Relaxed point defects in Ga2SnO4 (Ama2)

Each is one defect in a periodic cell, named by the atoms that it adds and removes. Nearby atoms may have rearranged, and its site needn't be the most stable one. Unless it was free, the lattice is the bulk crystal's, which may come from another functional.

One interstitial C atom (CGa16O32Sn8, charge +4), loosely relaxed in r2SCAN:
57
Lattice="8.4559 0 -5.1618 -8.4559 0 -5.1618 0 9.5676 -5.1618" pbc="T T T"
Sn -2.064 9.099 -12.87
Ga 0.389 6.355 -12.758
O -0.097 4.716 -12.023
O 2.108 6.498 -12.032
O -3.613 7.798 -12.019
O -0.55 7.793 -12.021
Ga 0.996 2.772 -10.508
Sn -2.031 4.48 -10.426
Sn 2.182 5.269 -10.397
Ga -3.706 7.959 -10.155
Ga -0.294 8.036 -10.198
Ga 4.398 8.087 -10.219
O -3.629 3.019 -9.56
O 2.196 1.839 -9.499
O -0.517 3.161 -9.532
O 0.633 6.549 -9.525
O -4.74 6.57 -9.499
O 3.586 6.569 -9.488
O 6.134 7.95 -9.472
O -1.983 8.008 -9.414
Sn 2.189 0.388 -7.942
Ga -3.807 3.191 -7.753
Ga -0.336 3.159 -7.695
Ga 4.457 3.27 -7.7
Ga 0.326 6.343 -7.739
Ga -4.647 6.423 -7.68
Ga 3.769 6.547 -7.649
Sn -2.104 9.088 -7.582
O 3.631 4.828 -7.078
O 0.537 1.712 -6.977
O -4.821 1.788 -6.994
O 3.597 1.793 -6.977
O -2.078 3.129 -6.979
O 6.164 3.232 -6.972
O 0.468 4.701 -6.978
O 2.007 7.225 -7.002
O -4.18 4.795 -6.866
O -0.937 7.328 -6.872
O -3.79 7.876 -6.867
C 1.785 8.546 -6.615
O 1.279 8.818 -5.569
Sn -2.295 4.286 -5.323
Ga -4.585 1.605 -5.153
Ga 0.412 1.704 -5.163
Ga 3.73 1.753 -5.156
Sn 2.104 5.003 -5.205
Ga -1.168 6.755 -5.128
O -0.758 2.964 -4.431
O -3.73 3.119 -4.399
O -4.22 0.035 -4.335
O 0.456 0.03 -4.304
O 3.69 0.059 -4.318
O 2.062 2.146 -4.327
O 0.379 6.31 -4.263
Sn 2.078 0.688 -2.872
Ga -0.599 3.163 -2.606
O 0.678 1.998 -1.849

One interstitial C atom (CGa16O32Sn8), loosely relaxed in r2SCAN:
57
Lattice="8.4559 0 -5.1618 -8.4559 0 -5.1618 0 9.5676 -5.1618" pbc="T T T"
Sn -2.29 9.154 -13.036
Ga 0.457 6.479 -12.92
O 0.403 4.727 -12.267
O -3.716 7.747 -12.169
O -0.696 7.683 -12.158
O 2.096 6.75 -12.007
Sn 2.089 5.079 -10.74
Sn -2.287 4.359 -10.513
Ga 0.5 1.903 -10.408
Ga 4.748 7.812 -10.323
Ga -0.518 7.865 -10.34
Ga -3.978 8.083 -10.344
C 2.206 2.822 -9.885
O 0.52 0.141 -9.772
O -0.85 2.904 -9.579
O -3.735 3.008 -9.647
O 3.713 6.403 -9.614
O 0.513 6.458 -9.626
O -4.873 6.647 -9.58
O -2.255 7.98 -9.584
O 6.491 7.971 -9.595
O -0.029 9.486 -9.593
O 4.28 9.411 -9.508
O 2.459 2.706 -8.541
Sn 2.181 0.446 -7.953
Ga 4.507 3.037 -7.813
Ga -0.512 3.123 -7.773
Ga -3.889 3.222 -7.831
Ga 3.77 6.329 -7.761
Ga 0.435 6.366 -7.779
Ga -4.73 6.484 -7.765
Sn -1.996 9.154 -7.843
O -4.69 1.672 -7.23
O 6.348 3.197 -7.068
O -4.696 4.73 -7.13
O 0.067 4.723 -7.064
O 0.379 1.683 -7.019
O -2.228 3.219 -6.992
O 4.135 4.685 -7.021
O 2.103 6.545 -6.953
O -3.559 7.668 -6.987
O -0.513 7.785 -7.004
O 3.971 1.486 -6.92
Ga -4.648 1.847 -5.389
Sn 2.078 5.164 -5.338
Ga 0.41 1.541 -5.199
Sn -2.042 4.323 -5.213
Ga -0.236 8.115 -5.173
Ga 3.863 1.471 -5.11
O -4.718 0.13 -4.638
O -0.489 3.013 -4.474
O 2.121 1.617 -4.448
O -3.366 2.82 -4.424
O 0.628 6.652 -4.412
Sn 2.049 0.339 -2.752
Ga -0.406 3.19 -2.635
O 0.508 1.75 -1.946

One interstitial C atom (CGa16O32Sn8, charge -2), loosely relaxed in r2SCAN:
57
Lattice="8.4559 0 -5.1618 -8.4559 0 -5.1618 0 9.5676 -5.1618" pbc="T T T"
C -0.041 9.253 -14.659
O 1.033 8.692 -13.881
Sn -1.902 9.226 -13.257
Ga 0.563 6.742 -13.11
O 0.399 4.913 -12.357
O -0.793 7.611 -12.184
O -3.968 8.029 -12.193
O 2.144 6.781 -12.114
Sn 1.986 5.21 -10.681
Ga -0.577 7.856 -10.395
Ga -3.93 8.033 -10.396
Ga 4.547 8.006 -10.37
Sn -2.089 4.359 -10.319
Ga 0.42 1.431 -10.225
O 0.414 6.453 -9.683
O -0.602 2.904 -9.559
O -4.951 6.667 -9.623
O 3.394 6.781 -9.627
O -2.256 7.779 -9.583
O -0.055 9.452 -9.637
O -3.643 3.062 -9.496
O 6.154 7.594 -9.545
O 2.098 1.737 -9.355
Ga 0.358 6.267 -7.859
Sn -2.141 9.104 -7.941
Ga -4.682 6.486 -7.817
Ga 3.708 6.588 -7.828
Sn 2.329 0.408 -7.66
Ga -0.43 3.006 -7.732
Ga -3.816 3.191 -7.667
Ga 4.782 3.409 -7.736
O -0.835 7.475 -7.158
O 0.085 4.629 -7.066
O -4.334 4.841 -7.11
O 4.449 5.079 -7.131
O 2.003 6.502 -7.024
O -3.655 7.803 -7.042
O 0.529 1.659 -6.924
O -4.853 1.879 -6.867
O 3.68 2.224 -6.923
O -2.122 3.036 -6.901
O 6.479 3.228 -6.924
Sn 2.041 5.167 -5.394
Sn -1.977 4.351 -5.253
Ga -0.651 7.717 -5.329
Ga 3.787 1.745 -5.176
Ga 0.424 1.531 -5.095
Ga -4.694 1.711 -5.02
O 4.467 0.165 -4.621
O 0.359 6.27 -4.589
O -4.205 0.069 -4.351
O -3.591 3.057 -4.383
O 2.116 1.749 -4.286
O -0.537 2.944 -4.335
Sn 2.138 0.491 -2.572
Ga -0.255 3.283 -2.517
O 0.653 1.867 -1.731

One interstitial C atom (CGa16O32Sn8, charge -1, atomic moments summing to 0.6 μB), loosely relaxed in r2SCAN:
57
Lattice="8.4559 0 -5.1618 -8.4559 0 -5.1618 0 9.5676 -5.1618" pbc="T T T"
C 0.108 9.235 -14.822
O 1.039 8.742 -13.972
Sn -2.125 9.126 -13.226
Ga 0.51 6.63 -13.08
O 0.339 4.874 -12.299
O -0.775 7.64 -12.204
O -3.823 7.996 -12.222
O 2.114 6.753 -12.141
Sn 1.995 5.192 -10.67
Ga -0.546 7.864 -10.403
Ga -3.912 8.021 -10.39
Ga 4.515 7.994 -10.419
Sn -2.094 4.372 -10.319
Ga 0.439 1.517 -10.211
O 0.438 6.469 -9.681
O -4.94 6.666 -9.65
O 3.4 6.772 -9.634
O 6.132 7.584 -9.554
O -2.231 7.794 -9.6
O -0.063 9.469 -9.641
O -0.594 2.941 -9.537
O -3.625 3.05 -9.482
O 2.112 1.777 -9.33
Sn -2.13 9.128 -7.964
Ga 0.39 6.32 -7.856
Ga -4.702 6.488 -7.838
Ga 3.715 6.575 -7.84
Ga -0.415 3.059 -7.709
Ga -3.813 3.216 -7.66
Ga 4.758 3.382 -7.716
Sn 2.326 0.452 -7.633
O 0.128 4.679 -7.058
O -4.341 4.857 -7.102
O 4.394 5.052 -7.12
O -0.813 7.524 -7.149
O -3.667 7.813 -7.072
O 2.032 6.569 -7.005
O 0.534 1.691 -6.927
O -4.827 1.871 -6.874
O 3.702 2.159 -6.892
O -2.115 3.049 -6.895
O 6.452 3.212 -6.907
Sn 2.04 5.155 -5.424
Ga -0.682 7.666 -5.316
Sn -2.005 4.34 -5.226
Ga 0.43 1.541 -5.098
Ga 3.812 1.723 -5.131
Ga -4.694 1.715 -5.026
O 0.342 6.254 -4.571
O 4.451 0.119 -4.549
O -4.218 0.062 -4.383
O -3.593 3.049 -4.365
O 2.122 1.736 -4.279
O -0.543 2.943 -4.335
Sn 2.122 0.502 -2.562
Ga -0.296 3.254 -2.517
O 0.646 1.866 -1.725

One interstitial C atom (CGa16O32Sn8, charge +1, atomic moments summing to 0.7 μB), loosely relaxed in r2SCAN:
57
Lattice="8.4559 0 -5.1618 -8.4559 0 -5.1618 0 9.5676 -5.1618" pbc="T T T"
Sn -2.281 9.148 -13.024
Ga 0.454 6.479 -12.933
O 0.434 4.742 -12.281
O -0.683 7.696 -12.16
O -3.718 7.753 -12.171
O 2.104 6.782 -12.028
Sn 2.101 5.17 -10.696
Ga 0.451 1.814 -10.455
Sn -2.261 4.368 -10.489
Ga 4.754 7.84 -10.325
Ga -0.516 7.873 -10.337
Ga -3.968 8.068 -10.344
O 0.569 0.105 -9.761
C 2.133 2.891 -9.823
O -0.787 2.892 -9.592
O -3.716 3 -9.64
O 3.705 6.44 -9.619
O 0.519 6.464 -9.625
O -4.861 6.632 -9.588
O -2.252 7.981 -9.58
O 6.496 7.975 -9.591
O 0.01 9.482 -9.598
O 4.274 9.446 -9.545
O 2.295 2.798 -8.573
Sn 2.129 0.304 -7.898
Ga -0.526 3.09 -7.772
Ga 4.657 3.059 -7.766
Ga -3.915 3.222 -7.82
Ga 0.417 6.335 -7.774
Ga 3.785 6.325 -7.765
Ga -4.708 6.479 -7.771
Sn -1.997 9.141 -7.83
O -4.773 1.725 -7.16
O -4.679 4.747 -7.114
O -0.032 4.714 -7.051
O 3.893 1.558 -6.979
O 0.412 1.661 -7.035
O -2.241 3.167 -6.999
O 6.419 3.182 -7.034
O 4.222 4.699 -7.027
O 2.102 6.479 -6.978
O -3.561 7.69 -6.993
O -0.509 7.775 -7.008
Ga -4.629 1.771 -5.342
Sn -2.015 4.343 -5.276
Sn 2.099 5.167 -5.311
Ga 0.413 1.545 -5.204
Ga 3.848 1.501 -5.15
Ga -0.24 8.088 -5.179
O -4.771 0.091 -4.6
O -0.511 3.001 -4.482
O 2.122 1.647 -4.449
O -3.448 2.858 -4.42
O 0.64 6.641 -4.425
Sn 2.052 0.304 -2.799
Ga -0.353 3.212 -2.651
O 0.525 1.74 -1.964

One interstitial C atom (CGa16O32Sn8, charge +3, atomic moments summing to 0.7 μB), loosely relaxed in r2SCAN:
57
Lattice="8.4559 0 -5.1618 -8.4559 0 -5.1618 0 9.5676 -5.1618" pbc="T T T"
Sn -2.127 9.144 -12.897
Ga 0.305 6.329 -12.824
O 2.016 6.578 -12.085
O -3.629 7.763 -12.129
O -0.592 7.806 -12.119
O -0.152 4.732 -12.032
Sn 2.269 5.256 -10.546
Ga 1.057 2.818 -10.419
Sn -2.042 4.445 -10.362
Ga -3.749 7.917 -10.273
Ga -0.309 7.972 -10.283
Ga 4.562 8.059 -10.285
O 0.656 6.509 -9.601
O -4.828 6.584 -9.591
O 3.629 6.58 -9.559
O 6.335 8.092 -9.575
O 2.201 1.758 -9.46
O -3.618 3.021 -9.468
O -0.501 3.139 -9.48
O -2.024 7.875 -9.545
O 0.344 9.516 -9.509
Sn 2.112 0.462 -7.806
Ga 0.305 6.311 -7.827
Ga -4.754 6.491 -7.768
Sn -2.213 9.114 -7.839
Ga -3.83 3.246 -7.655
Ga 4.451 3.266 -7.66
Ga 3.68 6.549 -7.711
Ga -0.388 3.173 -7.633
O 3.612 4.837 -7.083
O 0.526 4.687 -7.024
O -1.004 7.284 -7.038
O -3.813 7.88 -6.955
O 0.511 1.732 -6.912
O -4.77 1.798 -6.901
O 3.568 1.82 -6.889
O 6.145 3.18 -6.887
O -2.104 3.256 -6.9
O -4.455 4.841 -6.927
O 1.944 7.161 -6.945
C 1.866 8.448 -6.364
O 0.905 8.694 -5.594
Sn 2.082 4.913 -5.275
Ga -0.605 7.482 -5.265
Ga -4.543 1.582 -5.068
Ga 0.424 1.637 -5.078
Ga 3.791 1.701 -5.064
Sn -2.18 4.37 -5.114
O -4.047 0.002 -4.329
O 3.904 0.009 -4.301
O 2.096 2.023 -4.267
O -0.715 2.911 -4.344
O -3.726 3.089 -4.331
O 0.374 6.263 -4.332
Sn 2.11 0.659 -2.707
Ga -0.606 3.115 -2.518
O 0.683 2.015 -1.735

One interstitial Co atom (CoGa16O32Sn8, charge +3, atomic moments summing to 2 μB), loosely relaxed in r2SCAN:
57
Lattice="8.4559 0 -5.1618 -8.4559 0 -5.1618 0 9.5676 -5.1618" pbc="T T T"
O 0.469 9.431 -14.851
Sn -2.265 9.126 -13.003
Ga 0.433 6.506 -12.902
O -3.615 7.578 -12.157
O -0.646 7.787 -12.171
O 0.49 4.824 -12.053
O 2.116 6.891 -12.12
Sn 2.115 5.447 -10.658
Ga -0.468 8.019 -10.359
Ga 4.697 8.017 -10.357
Ga 0.453 1.576 -10.307
Ga -3.872 7.911 -10.337
Sn -2.066 4.318 -10.192
O 0.633 6.657 -9.663
O 3.599 6.653 -9.661
O -4.692 9.43 -9.689
O -4.764 6.465 -9.567
O -2.171 7.918 -9.56
O 6.401 7.921 -9.558
O -0.796 2.687 -9.525
O -3.732 3.11 -9.475
O 2.115 2.084 -9.406
Co 2.114 3.849 -8.567
Sn 2.116 0.264 -7.93
Ga 0.51 6.389 -7.832
Ga 3.718 6.386 -7.829
Sn -1.962 9.122 -7.844
Ga -0.58 2.974 -7.702
Ga 4.811 2.973 -7.701
O 0.51 4.506 -7.721
O 3.716 4.502 -7.719
Ga -4.658 6.506 -7.741
Ga -3.959 3.276 -7.636
O -0.611 7.58 -6.994
O -3.58 7.786 -7.008
O 0.466 1.714 -6.905
O 3.773 1.707 -6.903
O -4.821 1.806 -6.946
O -2.198 3.408 -6.941
O 6.428 3.415 -6.943
O -4.713 4.824 -6.892
O 2.114 6.578 -6.883
Sn 2.113 5.199 -5.237
Ga -0.354 7.913 -5.174
Ga -4.679 1.575 -5.145
Ga 0.427 1.65 -5.067
Ga 3.805 1.648 -5.064
Sn -2.16 4.317 -5.031
O -3.43 2.687 -4.362
O 0.538 6.466 -4.404
O -0.034 0.018 -4.34
O 4.263 0.015 -4.335
O 2.116 1.776 -4.287
O -0.493 3.112 -4.315
Sn 2.115 0.375 -2.704
Ga -0.266 3.278 -2.475
O 0.595 1.808 -1.785

One interstitial Co atom (CoGa16O32Sn8, charge +1, atomic moments summing to 2 μB), loosely relaxed in r2SCAN:
57
Lattice="8.4559 0 -5.1618 -8.4559 0 -5.1618 0 9.5676 -5.1618" pbc="T T T"
O 0.374 9.476 -14.861
Sn -2.194 9.123 -12.962
Ga 0.424 6.436 -12.87
O 0.148 4.789 -12.103
O 2.116 6.65 -12.067
O -3.589 7.632 -12.133
O -0.6 7.8 -12.146
Sn 2.113 5.3 -10.48
Ga 0.463 1.611 -10.348
Sn -2.035 4.325 -10.346
Ga -3.866 7.915 -10.316
Ga -0.456 8.022 -10.321
Ga 4.686 8.02 -10.32
O -4.602 9.474 -9.701
O -0.708 2.81 -9.559
O -3.669 3.053 -9.562
O 0.588 6.685 -9.594
O 3.644 6.682 -9.593
O -4.766 6.5 -9.54
O -2.165 7.954 -9.539
O 6.396 7.953 -9.538
O 2.115 1.941 -9.428
Co 2.112 3.763 -8.545
Sn 2.113 0.251 -7.982
Ga 0.524 6.432 -7.776
Ga 3.709 6.426 -7.775
Sn -2.033 9.124 -7.8
Ga -0.442 3.074 -7.733
Ga 4.675 3.069 -7.733
Ga -3.844 3.213 -7.729
Ga -4.648 6.435 -7.708
O 0.483 4.626 -7.351
O 3.745 4.619 -7.358
O 0.532 1.706 -6.977
O 3.703 1.7 -6.979
O -4.808 1.811 -6.998
O -2.114 3.191 -6.954
O 6.347 3.192 -6.952
O -0.633 7.638 -6.972
O -3.623 7.797 -6.982
O -4.369 4.787 -6.942
O 2.116 6.71 -6.818
Sn 2.112 5.182 -5.298
Ga -4.691 1.609 -5.187
Sn -2.195 4.326 -5.186
Ga -0.36 7.916 -5.153
Ga 0.437 1.657 -5.143
Ga 3.793 1.654 -5.144
O 0.007 0.046 -4.379
O 4.223 0.044 -4.378
O -3.519 2.807 -4.398
O -0.556 3.055 -4.399
O 0.541 6.503 -4.378
O 2.116 1.814 -4.337
Sn 2.114 0.401 -2.761
Ga -0.38 3.215 -2.567
O 0.584 1.814 -1.836

One interstitial Co atom (CoGa16O32Sn8, charge -1, atomic moments summing to 1.9 μB), loosely relaxed in r2SCAN:
57
Lattice="8.4559 0 -5.1618 -8.4559 0 -5.1618 0 9.5676 -5.1618" pbc="T T T"
O -0.001 9.443 -14.81
Sn -2.032 9.156 -13.119
Ga 0.48 6.436 -12.804
O -3.655 7.791 -12.187
O -0.579 7.808 -12.159
O 0.008 4.784 -12.137
O 2.189 6.622 -12.087
Sn -2.447 4.377 -10.54
Sn 2.468 5.175 -10.542
Ga -3.742 7.977 -10.356
Ga 0.354 1.532 -10.333
Ga 4.696 7.916 -10.348
Ga -0.349 8.04 -10.331
Co 0.011 4.785 -9.816
O -0.798 2.759 -9.674
O -4.723 6.583 -9.656
O 0.796 6.811 -9.668
O 4.225 9.564 -9.735
O 2.053 1.731 -9.552
O -2.051 7.85 -9.551
O -4.234 9.565 -9.619
O -3.73 3.017 -9.546
O 3.74 6.544 -9.54
O 6.369 7.756 -9.538
Ga 4.66 3.129 -7.858
Ga -4.653 6.438 -7.855
Sn 2.032 0.521 -7.837
Ga -0.339 3.501 -7.842
Ga 0.349 6.071 -7.839
Sn -2.026 9.046 -7.827
Ga -3.765 3.165 -7.682
Ga 3.773 6.395 -7.676
O -4.423 4.779 -7.064
O 4.424 4.781 -7.058
O -4.791 1.768 -7.03
O 3.58 1.878 -7.012
O 0.561 1.978 -7.045
O -2.054 3.235 -6.975
O 2.062 6.331 -6.971
O -0.553 7.594 -7.039
O -3.569 7.685 -7.007
O 6.281 2.954 -6.939
O -0.001 4.789 -6.26
Ga -4.713 1.588 -5.198
Ga 3.766 1.648 -5.192
Ga 0.407 1.76 -5.224
Sn -1.912 4.473 -5.247
Sn 1.916 5.092 -5.243
Ga -0.4 7.809 -5.216
O 0.013 0.127 -4.488
O -3.729 2.977 -4.497
O 2.093 1.807 -4.384
O -0.644 2.979 -4.313
O 0.652 6.589 -4.307
Sn 2.034 0.403 -2.806
Ga -0.464 3.135 -2.487
O 0.589 1.76 -1.838

One interstitial Co atom (CoGa16O32Sn8, charge -3), loosely relaxed in r2SCAN:
57
Lattice="8.4559 0 -5.1618 -8.4559 0 -5.1618 0 9.5676 -5.1618" pbc="T T T"
O 0.081 9.512 -14.775
Sn -1.987 9.122 -12.918
Ga 0.49 6.38 -12.777
O -0.05 4.74 -12.121
O 2.191 6.49 -12.063
O -3.565 7.712 -12.096
O -0.557 7.745 -12.137
Sn -2.441 4.372 -10.493
Sn 2.404 5.036 -10.452
Ga 0.472 1.572 -10.369
Ga -3.761 7.919 -10.271
Ga 4.681 7.909 -10.298
Ga -0.37 7.58 -10.214
Co -0.024 5.056 -9.93
O -0.53 2.964 -9.68
O -3.742 2.889 -9.558
O -4.877 6.621 -9.594
O 4.043 9.476 -9.594
O -4.165 9.559 -9.604
O 2.15 1.755 -9.533
O 3.763 6.499 -9.496
O 6.36 7.843 -9.486
O -2.158 7.593 -9.383
O 1.092 8.034 -9.072
Ga 0.479 6.364 -8.008
Sn -1.968 9.145 -8.004
Sn 2.113 9.522 -8.016
Ga -0.227 3.581 -7.876
Sn 2.009 0.519 -7.83
Ga 4.708 3.046 -7.78
Ga -4.616 6.456 -7.791
Ga -3.657 3.156 -7.707
Ga 3.847 6.358 -7.658
O 0.618 2.021 -7.053
O -4.161 4.816 -7.135
O -4.633 1.811 -6.997
O -1.925 3.204 -7.023
O 4.468 4.735 -7.044
O -0.563 7.677 -6.962
O -3.649 7.788 -6.953
O 3.582 1.832 -6.941
O 6.322 2.904 -6.859
O 2.139 6.369 -6.949
O 0.043 4.875 -6.456
Ga 0.178 1.558 -5.273
Sn -1.878 4.472 -5.315
Sn 1.872 5.114 -5.271
Ga -4.618 1.589 -5.205
Ga -0.422 7.885 -5.163
Ga 3.615 1.567 -5.106
O -0.815 0.083 -4.938
O 1.872 1.42 -4.449
O -3.563 2.891 -4.408
O -0.563 3.025 -4.346
O 0.578 6.556 -4.301
Ga -0.456 3.075 -2.5
O 0.541 1.678 -1.87

One interstitial Co atom (CoGa16O32Sn8, charge -2, atomic moments summing to 1.2 μB), loosely relaxed in r2SCAN:
57
Lattice="8.4559 0 -5.1618 -8.4559 0 -5.1618 0 9.5676 -5.1618" pbc="T T T"
O 0.086 9.499 -14.749
Sn -1.992 9.137 -12.946
Ga 0.474 6.38 -12.78
O -0.009 4.721 -12.133
O -3.566 7.711 -12.122
O -0.572 7.74 -12.127
O 2.177 6.586 -12.049
Sn 2.531 5.083 -10.556
Sn -2.454 4.319 -10.519
Ga 0.46 1.555 -10.365
Ga -3.712 7.904 -10.291
Ga 4.702 7.917 -10.296
Ga -0.348 7.758 -10.225
Co 0.035 5.005 -9.908
O -0.572 2.926 -9.67
O -4.814 6.583 -9.616
O -4.129 9.535 -9.6
O 4.066 9.484 -9.601
O 2.139 1.738 -9.536
O -3.787 2.938 -9.539
O 3.816 6.452 -9.523
O 6.374 7.837 -9.488
O -2.109 7.585 -9.386
O 1.131 8.013 -9.087
Ga 0.499 6.377 -7.998
Sn -1.998 9.114 -7.953
Sn 2.118 9.546 -7.995
Ga -0.248 3.551 -7.86
Sn 1.985 0.513 -7.83
Ga 4.687 3.032 -7.802
Ga -4.647 6.487 -7.812
Ga -3.727 3.181 -7.675
Ga 3.867 6.335 -7.66
O -1.989 3.325 -7.055
O -4.396 4.801 -7.052
O -4.657 1.794 -6.991
O 0.58 2.004 -7.049
O 4.49 4.717 -7.03
O 2.157 6.339 -6.963
O -0.542 7.674 -6.958
O 3.563 1.839 -6.938
O 6.309 2.869 -6.881
O -3.617 7.742 -6.95
O 0.046 4.852 -6.443
Ga 0.201 1.578 -5.257
Sn -1.825 4.513 -5.297
Sn 1.88 5.091 -5.281
Ga -4.627 1.552 -5.194
Ga -0.401 7.879 -5.156
Ga 3.616 1.573 -5.107
O -0.799 0.112 -4.927
O 1.883 1.435 -4.429
O -3.658 2.948 -4.439
O -0.583 3.024 -4.345
O 0.596 6.546 -4.299
Ga -0.452 3.061 -2.5
O 0.532 1.655 -1.869

One interstitial Co atom (CoGa16O32Sn8, atomic moments summing to 1.1 μB), loosely relaxed in r2SCAN:
57
Lattice="8.4559 0 -5.1618 -8.4559 0 -5.1618 0 9.5676 -5.1618" pbc="T T T"
O -0.036 9.509 -14.81
Sn -2.072 9.151 -13.094
Ga 0.471 6.428 -12.819
O -3.661 7.773 -12.187
O -0.593 7.788 -12.157
O 0.007 4.786 -12.128
O 2.172 6.594 -12.069
Sn -2.509 4.48 -10.593
Sn 2.523 5.077 -10.598
Ga -3.77 7.971 -10.358
Ga 0.409 1.569 -10.333
Ga 4.686 7.918 -10.34
Ga -0.406 8.003 -10.332
Co 0.009 4.786 -9.816
O -4.768 6.583 -9.654
O 4.225 9.56 -9.69
O -0.621 2.924 -9.64
O -3.701 3.024 -9.571
O 3.714 6.53 -9.569
O 0.624 6.652 -9.634
O -4.232 9.565 -9.612
O 2.092 1.744 -9.532
O -2.09 7.832 -9.533
O 6.357 7.763 -9.523
Sn 2.065 0.49 -7.844
Ga 4.675 3.099 -7.844
Ga -0.34 3.417 -7.792
Ga 0.35 6.158 -7.788
Ga -4.67 6.465 -7.847
Sn -2.063 9.077 -7.839
Ga -3.766 3.169 -7.714
Ga 3.776 6.389 -7.712
O -4.404 4.79 -7.075
O 4.403 4.769 -7.064
O -4.784 1.786 -7.026
O 3.605 1.842 -7.006
O 0.585 1.941 -7.023
O -2.063 3.212 -6.989
O 2.072 6.355 -6.987
O -0.575 7.636 -7.019
O -3.593 7.715 -7.005
O 6.297 2.984 -6.916
O -0.001 4.789 -6.422
Sn -1.932 4.441 -5.254
Sn 1.938 5.124 -5.253
Ga -4.686 1.595 -5.196
Ga 3.78 1.638 -5.181
Ga 0.426 1.709 -5.201
Ga -0.418 7.863 -5.194
O 0.047 0.062 -4.491
O -3.683 2.978 -4.489
O 2.108 1.799 -4.367
O -0.613 2.981 -4.335
O 0.623 6.589 -4.332
Sn 2.074 0.41 -2.778
Ga -0.457 3.145 -2.499
O 0.599 1.779 -1.835

One interstitial Co atom (CoGa16O32Sn8, charge +2, atomic moments summing to 2.9 μB), loosely relaxed in r2SCAN:
57
Lattice="8.4559 0 -5.1618 -8.4559 0 -5.1618 0 9.5676 -5.1618" pbc="T T T"
O 0.115 9.476 -14.696
Sn -2.067 9.149 -13.032
Ga 0.492 6.411 -12.797
O 2.215 6.542 -12.091
O -3.592 7.761 -12.13
O -0.558 7.781 -12.139
O 0.015 4.775 -12.034
Sn -2.56 4.447 -10.578
Sn 2.587 5.109 -10.58
Ga 0.452 1.52 -10.319
Ga -3.739 7.971 -10.308
Ga -0.417 8.039 -10.325
Ga 4.736 7.956 -10.307
Co 0.013 4.779 -9.96
O -0.65 2.83 -9.636
O -4.709 6.51 -9.604
O 0.677 6.725 -9.638
O -4.223 9.561 -9.57
O 4.244 9.56 -9.594
O 2.104 1.77 -9.461
O -3.767 3.053 -9.538
O 3.798 6.505 -9.544
O -2.076 7.807 -9.477
O 6.391 7.787 -9.473
O 0.002 4.782 -7.942
Sn 2.056 0.394 -7.839
Ga -0.517 3.026 -7.796
Ga 4.601 3.079 -7.769
Ga -4.577 6.475 -7.775
Ga 0.536 6.534 -7.798
Sn -2.034 9.164 -7.843
Ga -3.826 3.139 -7.686
Ga 3.848 6.414 -7.69
O -4.842 1.794 -6.963
O 3.583 1.802 -6.956
O -4.305 4.795 -6.956
O 4.334 4.761 -6.956
O -3.553 7.751 -6.964
O 0.559 1.828 -6.926
O 6.266 3.011 -6.923
O -2.133 3.058 -6.89
O 2.155 6.486 -6.897
O -0.531 7.742 -6.931
Sn -2.115 4.329 -5.2
Sn 2.142 5.218 -5.206
Ga -4.697 1.589 -5.14
Ga 3.754 1.599 -5.138
Ga 0.412 1.688 -5.095
Ga -0.377 7.872 -5.099
O -0.059 0.076 -4.373
O -3.72 3.042 -4.435
O 2.099 1.778 -4.302
O -0.599 3.04 -4.312
O 0.623 6.506 -4.322
Sn 2.088 0.399 -2.712
Ga -0.466 3.138 -2.466
O 0.584 1.766 -1.811

One interstitial Co atom (CoGa16O32Sn8, charge +4, atomic moments summing to 2.7 μB), loosely relaxed in r2SCAN:
57
Lattice="8.4559 0 -5.1618 -8.4559 0 -5.1618 0 9.5676 -5.1618" pbc="T T T"
O 0.459 9.51 -14.706
Sn -2.205 9.158 -12.96
Ga 0.487 6.424 -12.702
O -3.667 7.773 -12.068
O -0.591 7.809 -12.14
O 2.222 6.559 -12.027
O 0.018 4.773 -11.882
Sn -2.605 4.476 -10.606
Sn 2.614 5.1 -10.544
Ga 0.538 1.587 -10.405
Ga 4.761 7.944 -10.287
Ga -0.539 8.052 -10.331
Ga -3.887 7.994 -10.237
Co -0.014 4.775 -9.924
O -0.579 2.9 -9.714
O 0.494 6.637 -9.669
O -3.75 3.037 -9.573
O -4.728 6.456 -9.565
O 2.13 2.018 -9.48
O 3.822 6.497 -9.508
O -2.199 7.936 -9.464
O 6.447 7.909 -9.471
O -4.67 9.525 -9.546
O 4.252 9.541 -9.534
Sn 2.103 0.524 -8.06
O 0.012 4.752 -8.112
Ga -0.506 2.944 -7.847
Ga 4.626 3.04 -7.79
Ga 0.525 6.558 -7.798
Ga -3.808 3.138 -7.716
Ga 3.821 6.389 -7.655
Ga -4.571 6.455 -7.735
Sn -1.974 9.158 -7.747
O -4.784 1.746 -7.012
O 3.617 1.691 -7.01
O 0.597 1.753 -6.977
O 4.316 4.717 -6.958
O 6.285 3.044 -6.939
O -2.092 3.1 -6.945
O -4.324 4.764 -6.929
O 2.113 6.418 -6.889
O -0.513 7.737 -6.862
O -3.571 7.769 -6.946
Ga -4.698 1.633 -5.196
Ga 3.782 1.561 -5.159
Sn -2.078 4.319 -5.206
Ga 0.425 1.648 -5.105
Sn 2.103 5.182 -5.148
Ga -0.288 7.912 -5.013
O -0.063 0.045 -4.356
O 2.122 1.724 -4.358
O -3.633 2.971 -4.449
O -0.535 3.057 -4.327
O 0.625 6.495 -4.231
Sn 2.142 0.338 -2.776
Ga -0.443 3.153 -2.469
O 0.633 1.776 -1.878
